Relaxed surfaces of MgWO4 (P-43m)

Miller indices refer to the conventional cell with roughly a = 4.3 Å. A slab's termination, or an adsorbate's site, needn't be the most stable one. Unless it was free, the lattice is the bulk crystal's, which may come from another functional.

A (100) slab (8 Mg, 32 O and 8 W atoms), relaxed in r2SCAN:
48
Lattice="4.3246 0 0 0 8.6492 0 0 0 32.0384" pbc="T T F"
O 3.053 1.349 8.293
O 1.271 7.301 8.293
O 1.1 3.355 8.725
O 3.224 5.294 8.725
Mg 0 0 8.768
W 2.122 2.248 9.528
W 2.202 6.401 9.528
O 0.99 0.974 10.267
O 3.335 7.675 10.267
O 3.138 3.081 10.737
O 1.187 5.568 10.737
Mg 0 0 11.721
Mg 0 4.325 11.665
O 3.146 1.073 12.847
O 1.092 3.121 12.815
O 3.233 5.528 12.815
O 1.179 7.576 12.847
W 2.144 2.141 13.856
W 2.18 6.508 13.856
O 3.176 3.193 14.849
O 1.148 5.456 14.849
O 1.128 1.142 14.914
O 3.197 7.507 14.914
Mg 0 4.325 15.982
Mg 0 0 16.056
O 1.128 3.183 17.124
O 3.197 5.466 17.124
O 3.176 1.131 17.189
O 1.148 7.518 17.189
W 2.144 2.183 18.182
W 2.18 6.466 18.182
O 1.092 1.204 19.223
O 3.146 3.252 19.191
O 1.179 5.398 19.191
O 3.233 7.446 19.223
Mg 0 4.325 20.317
Mg 0 0 20.373
O 3.138 1.243 21.302
O 1.187 7.406 21.302
O 0.99 3.35 21.771
O 3.335 5.299 21.771
W 2.122 2.076 22.51
W 2.202 6.573 22.51
O 1.1 0.969 23.313
Mg 0 4.325 23.271
O 3.224 7.68 23.313
O 3.053 2.976 23.746
O 1.271 5.673 23.746

A (100) slab (4 Mg, 16 O and 4 W atoms), relaxed in r2SCAN with the first 12 atoms held:
24
Lattice="4.3246 0 0 0 4.3246 0 0 0 30.9017" pbc="T T F"
O 1.137 1.137 11.695
O 3.188 3.188 11.695
W 2.162 2.162 12.72
O 3.188 1.137 13.746
O 1.137 3.188 13.746
Mg 0 0 14.883
O 1.137 1.137 16.019
O 3.188 3.188 16.019
W 2.162 2.162 17.045
O 3.188 1.137 18.07
O 1.137 3.188 18.07
Mg 0 0 19.207
O 1.145 1.145 7.349
O 3.179 3.179 7.349
W 2.162 2.162 8.355
O 3.189 1.135 9.425
O 1.135 3.189 9.425
Mg 0 0 10.486
O 1.122 1.122 20.424
O 3.202 3.202 20.424
W 2.162 2.162 21.408
O 3.167 1.158 22.495
O 1.158 3.167 22.495
Mg 0 0 23.539

A (211) slab (12 Mg, 48 O and 12 W atoms), relaxed in r2SCAN with the first 36 atoms held:
72
Lattice="6.1159 0 0 0 14.9808 0 0 0 26.0799" pbc="T T F"
Mg 3.058 0 10.81
O 3.058 1.969 10.81
W 3.058 3.745 10.81
Mg 3.058 7.49 10.81
O 3.058 9.459 10.81
W 3.058 11.236 10.81
O 0 1.841 10.901
O 0 9.331 10.901
O 1.607 4.337 11.648
O 4.508 4.337 11.648
O 1.607 11.828 11.648
O 4.508 11.828 11.648
W 0 1.248 12.576
Mg 0 4.994 12.576
O 0 6.962 12.576
W 0 8.739 12.576
Mg 0 12.484 12.576
O 0 14.453 12.576
O 3.058 6.834 12.667
O 3.058 14.325 12.667
O 1.45 1.841 13.413
O 4.665 1.841 13.413
O 1.45 9.331 13.413
O 4.665 9.331 13.413
Mg 3.058 2.497 14.341
O 3.058 4.466 14.341
W 3.058 6.242 14.341
Mg 3.058 9.987 14.341
O 3.058 11.956 14.341
W 3.058 13.732 14.341
O 0 4.337 14.432
O 0 11.828 14.432
O 1.607 6.834 15.179
O 4.508 6.834 15.179
O 1.607 14.325 15.179
O 4.508 14.325 15.179
O 0.002 7.302 7.535
O 0 14.76 7.538
O 5.922 4.626 8.769
O 5.92 12.098 8.787
W 6.083 6.419 9.01
W 6.083 13.892 9.021
O 2.597 4.004 9.127
O 2.597 11.491 9.126
Mg 0.644 3.109 9.477
Mg 0.651 10.57 9.462
O 1.448 6.845 9.935
O 4.634 6.921 9.924
O 1.449 14.326 9.944
O 4.635 14.401 9.934
O 0.419 2.016 16.009
Mg 0.012 0.13 16.113
O 3.268 1.723 16.09
W 0.206 3.767 16.1
Mg 6.07 7.632 16.075
O 2.924 9.14 16.147
O 5.809 9.614 16.114
W 5.928 11.359 16.139
O 1.607 4.444 16.946
O 4.873 4.148 17.032
O 4.495 12.076 16.953
O 1.242 11.904 17.058
Mg 2.831 12.795 17.625
W 3.517 1.183 17.748
W 2.598 8.221 17.688
O 5.179 0.566 17.834
O 0.865 7.802 17.774
Mg 3.257 4.666 17.947
O 3.476 6.642 17.932
O 2.501 14.684 18.053
O 3.223 2.622 18.749
O 2.954 9.302 18.984

A (311) slab (8 Mg, 32 O and 8 W atoms), relaxed in r2SCAN with the first 18 atoms held:
48
Lattice="6.1159 0 0 3.058 10.1421 0 0 0 25.1713" pbc="T T F"
Mg 6.116 3.688 11.006
O 1.45 0.437 11.282
O 4.665 0.437 11.282
O 6.116 5.627 11.349
O 3.058 5.485 11.416
W 6.116 7.376 11.658
Mg 3.058 0.922 12.31
O 4.665 7.813 12.586
O 7.566 7.813 12.586
O 6.116 2.719 12.72
O 3.058 2.861 12.653
W 3.058 4.61 12.962
Mg 3.058 8.298 13.614
O 1.607 5.047 13.89
O 4.508 5.047 13.89
O 6.116 0.095 13.957
O 6.116 10.095 14.023
W 6.116 1.844 14.266
O 6.057 7.588 4.984
W 5.998 8.17 6.592
O 5.467 9.906 6.575
O 7.627 8.001 7.332
Mg 1.604 1.163 7.464
O 4.756 7.247 7.491
O 2.752 2.662 7.743
Mg 3.009 7.285 8.271
O 2.75 5.382 8.6
O 6.3 0.923 8.774
W 2.979 3.733 9.144
O 4.565 3.399 9.898
O 3.086 8.462 9.916
O 1.673 3.24 10.243
O 6.124 8.246 10.175
W 0.013 0.028 10.31
Mg 6.09 5.86 14.57
O 1.437 2.296 15.23
O 4.697 2.223 15.266
O 5.76 7.645 15.325
O 2.794 7.419 15.419
Mg 3.096 3.131 15.604
W 5.933 9.364 15.616
O 6.83 5.569 16.482
W 2.367 6.135 16.639
O 4.492 9.835 16.576
O 3.406 4.69 16.691
O 7.351 9.676 16.652
Mg 2.914 8.872 16.988
O 2.586 7.176 18.061

A (110) slab (5 Mg, 20 O and 5 W atoms), relaxed in r2SCAN:
30
Lattice="4.3246 0 0 0 6.1159 0 0 0 29.8728" pbc="T T F"
O 1.129 0 7.404
O 3.155 1.506 8.719
O 3.155 4.61 8.719
W 2.175 0 8.765
Mg 4.176 3.058 9.03
O 1.149 0 10.245
O 1.172 3.058 10.44
Mg 0.035 0 11.837
O 3.221 1.62 11.876
W 2.182 3.058 11.903
O 3.221 4.496 11.876
O 1.157 3.058 13.351
O 1.144 0 13.481
W 2.165 0 14.936
O 3.192 1.45 14.936
Mg 4.322 3.058 14.936
O 3.192 4.666 14.936
O 1.144 0 16.391
O 1.157 3.058 16.522
Mg 0.035 0 18.036
O 3.221 1.62 17.997
W 2.182 3.058 17.97
O 3.221 4.496 17.997
O 1.172 3.058 19.432
O 1.149 0 19.628
Mg 4.176 3.058 20.843
W 2.175 0 21.108
O 3.155 1.506 21.153
O 3.155 4.61 21.153
O 1.129 0 22.469
